Relaxed structures from a DFT study of a free-standing (001) film of 2 cation layers cut from polar orthorhombic (Pca21) ZrO2; polar axis c, with 2 × (O replaced by 2 F) on each face per 27 Å² cell, faces named by its polarization as cut

They can include metastable forms, forms that only their symmetry keeps from distorting, and reference structures, such as a clean host or a free molecule. Many lattices were held, and may come from another functional. Learned potentials proposed many of the starting structures, and made any amorphous part.

A film (8 F, 4 O and 4 Zr atoms), relaxed in r2SCAN+rVV10:
16
Lattice="5.0622 0 0 0 5.2732 0 0 0 19.3" pbc="T T F"
F 2.277 1.242 7.012
F 2.783 3.879 7.012
F 4.868 0.739 7.522
F 0.192 3.376 7.522
Zr 3.598 2.312 8.238
Zr 1.462 4.948 8.238
O 2.784 0.713 9.379
O 2.276 3.35 9.379
O 4.807 2.146 9.92
O 0.253 4.783 9.92
Zr 3.993 0.547 11.061
Zr 1.067 3.184 11.061
F 2.722 2.119 11.776
F 2.339 4.755 11.776
F 0.25 1.619 12.287
F 4.81 4.256 12.288
